Relaxed structures: Fm-3m Au(111) on F-43m AlP(111)B

7 cells of Au(111) on 4 of AlP(111)B, with [3-1-2] along [10-1]; the film is strained by +0.4% and +0.4% in the plane and −0.7% along its normal. The learned potential PET-MAD placed the film on the substrate, for up to three pairs of terminations. DFT then relaxed up to 6 Å on each side of the interface, with the rest of the substrate held and the rest of the film rigid, and the same atoms of each slab alone.

The interface (Al28Au35P28), relaxed in r2SCAN+rVV10:
91
Lattice="7.7267 0 0 -3.8633 6.6915 0 0 0 46.08" pbc="T T F"
P 0.004 4.456 6.572
Al 1.579 3.549 8.267
Al -1.574 3.55 8.262
Al 0.003 6.277 8.261
Al 0.002 0.003 8.793
P 2 1.153 8.933
P 5.73 1.154 8.931
P 3.866 4.387 8.93
P 0.002 4.46 9.707
Al 1.956 1.13 11.429
Al 5.772 1.129 11.427
Al 3.864 4.434 11.426
Al 0.001 4.46 11.902
P 0 2.231 12.318
P 3.863 2.231 12.318
P -1.932 5.576 12.318
P 1.932 5.576 12.318
Al 0 2.231 14.684
Al 3.863 2.231 14.684
Al -1.932 5.576 14.684
Al 1.932 5.576 14.684
P 0 0 15.472
P 3.863 0 15.472
P -1.932 3.346 15.472
P 1.932 3.346 15.472
Al 0 0 17.838
Al 3.863 0 17.838
Al -1.932 3.346 17.838
Al 1.932 3.346 17.838
P 1.932 1.115 18.627
P 5.795 1.115 18.627
P 0 4.461 18.627
P 3.863 4.461 18.627
Al 1.932 1.115 20.993
Al 5.795 1.115 20.993
Al 0 4.461 20.993
Al 3.863 4.461 20.993
P 0 2.231 21.781
P 3.863 2.231 21.781
P -1.932 5.576 21.781
P 1.932 5.576 21.781
Al -0.019 2.239 24.137
Al -1.916 5.587 24.137
Al 1.932 5.556 24.137
Al 3.862 2.231 24.187
P 7.726 0 24.875
P 1.897 3.336 24.962
P -1.924 3.378 24.959
P 0.023 6.667 24.957
Al 0.001 0 27.226
Al 1.824 3.338 27.346
Al -1.88 3.449 27.341
Al 0.067 6.588 27.339
P 1.971 1.032 27.989
P 5.848 1.183 27.994
P 3.782 4.472 27.995
Au 0.003 4.455 28.706
Au 4.52 0.589 30.08
Au -0.603 1.783 30.097
Au 2.104 2.508 30.072
Au 4.982 3.638 30.078
Au 2.626 5.284 30.096
Au -2.012 6.34 30.094
Au 0.005 0.007 32.368
Au 2.805 0.963 32.425
Au 5.503 1.967 32.427
Au 0.516 2.896 32.384
Au 3.28 3.8 32.429
Au -1.623 4.809 32.385
Au 1.106 5.714 32.385
Au 6.066 0.322 34.751
Au 1.099 1.278 34.751
Au 3.858 2.234 34.751
Au -1.109 3.19 34.751
Au 1.651 4.146 34.751
Au 4.41 5.102 34.751
Au -0.557 6.058 34.751
Au 4.415 0.639 37.106
Au -0.552 1.595 37.106
Au 2.208 2.551 37.106
Au 4.967 3.507 37.106
Au 0 4.463 37.106
Au 2.76 5.419 37.106
Au -2.208 6.375 37.106
Au 0.001 0.003 39.515
Au 2.76 0.959 39.515
Au 5.52 1.915 39.515
Au 0.553 2.871 39.515
Au 3.312 3.827 39.515
Au -1.655 4.783 39.515
Au 1.105 5.739 39.515

The strained slab of Fm-3m Au(111) alone (Au35), relaxed in r2SCAN+rVV10:
35
Lattice="7.7267 0 0 -3.8633 6.6915 0 0 0 23.04" pbc="T T F"
Au 4.437 0.68 6.821
Au -0.531 1.636 6.821
Au 2.229 2.591 6.821
Au 4.988 3.548 6.821
Au 0.021 4.503 6.821
Au 2.781 5.459 6.821
Au -2.186 6.415 6.821
Au 0.012 0.035 9.191
Au 2.772 0.991 9.191
Au 5.532 1.946 9.191
Au 0.564 2.902 9.191
Au 3.323 3.858 9.191
Au -1.644 4.814 9.191
Au 1.116 5.77 9.191
Au 6.076 0.334 11.527
Au 1.109 1.29 11.527
Au 3.869 2.246 11.527
Au -1.099 3.202 11.527
Au 1.661 4.158 11.527
Au 4.421 5.114 11.527
Au -0.547 6.07 11.527
Au 4.426 0.651 13.881
Au -0.541 1.607 13.881
Au 2.218 2.563 13.881
Au 4.978 3.519 13.881
Au 0.011 4.475 13.881
Au 2.77 5.431 13.881
Au -2.197 6.387 13.881
Au 0.011 0.015 16.29
Au 2.771 0.971 16.29
Au 5.53 1.927 16.29
Au 0.563 2.883 16.29
Au 3.323 3.839 16.29
Au -1.645 4.795 16.29
Au 1.115 5.751 16.29

The interface (Al28Au35P28), relaxed in r2SCAN+rVV10:
91
Lattice="7.7267 0 0 -3.8633 6.6915 0 0 0 44.8" pbc="T T F"
Al 3.864 2.393 6.718
Al -2.07 5.498 6.719
Al 2.07 5.498 6.717
P 3.864 0.002 6.839
P 0.001 0.213 6.783
P -1.747 3.24 6.782
P 1.749 3.242 6.784
Al 0.004 0.006 9.158
Al -1.924 3.343 9.159
Al 1.93 3.344 9.16
Al 3.868 0 9.267
P 1.926 1.122 9.998
P 5.808 1.121 9.997
P 0.003 4.45 9.998
P 3.867 4.461 9.996
Al 1.932 1.115 12.358
Al 5.795 1.115 12.358
Al 0 4.461 12.358
Al 3.863 4.461 12.358
P 0 2.231 13.147
P 3.863 2.231 13.147
P -1.932 5.576 13.147
P 1.932 5.576 13.147
Al 0 2.231 15.513
Al 3.863 2.231 15.513
Al -1.932 5.576 15.513
Al 1.932 5.576 15.513
P 0 0 16.301
P 3.863 0 16.301
P -1.932 3.346 16.301
P 1.932 3.346 16.301
Al 0 0 18.667
Al 3.863 0 18.667
Al -1.932 3.346 18.667
Al 1.932 3.346 18.667
P 1.932 1.115 19.456
P 5.795 1.115 19.456
P 0 4.461 19.456
P 3.863 4.461 19.456
Al 1.919 1.083 21.842
Al 5.768 1.115 21.789
Al 3.876 4.449 21.836
Al -0.028 4.461 21.831
P 1.927 5.586 22.54
P -0.037 2.212 22.562
P 3.857 2.207 22.629
P -1.941 5.558 22.72
Al -0.087 2.167 24.912
Al 1.929 5.623 24.881
Al 3.886 2.171 25.012
Al -1.969 5.544 25.143
P 1.874 3.344 25.443
P 7.678 0.001 25.83
P 5.804 3.29 25.917
P 0.023 6.624 25.857
Al 1.356 3.753 27.643
Au 4.385 2.221 27.735
Au 7.293 0.415 28.181
Au 0.722 6.132 28.195
Au -0.856 3.128 28.452
Au -1.918 5.626 28.639
Au 1.996 1.691 28.867
Au 3.32 4.471 28.887
Au 5.45 1.191 30.394
Au 1.155 5.052 30.824
Au 2.819 0.112 31.035
Au 0.323 2.315 30.965
Au -1.858 4.056 30.986
Au 3.831 6.192 30.979
Au 3.261 2.921 31.082
Au 1.031 0.518 33.316
Au 3.791 1.474 33.316
Au -1.176 2.43 33.316
Au 1.583 3.386 33.316
Au 4.343 4.342 33.316
Au -0.625 5.298 33.316
Au 2.135 6.253 33.316
Au 7.107 0.835 35.67
Au 2.14 1.791 35.67
Au 4.9 2.747 35.67
Au -0.067 3.703 35.67
Au 2.692 4.659 35.67
Au -2.275 5.614 35.67
Au 0.485 6.571 35.67
Au 2.693 0.199 38.079
Au 5.452 1.155 38.079
Au 0.485 2.111 38.079
Au 3.245 3.067 38.079
Au -1.723 4.023 38.079
Au 1.037 4.979 38.079
Au 3.797 5.935 38.079
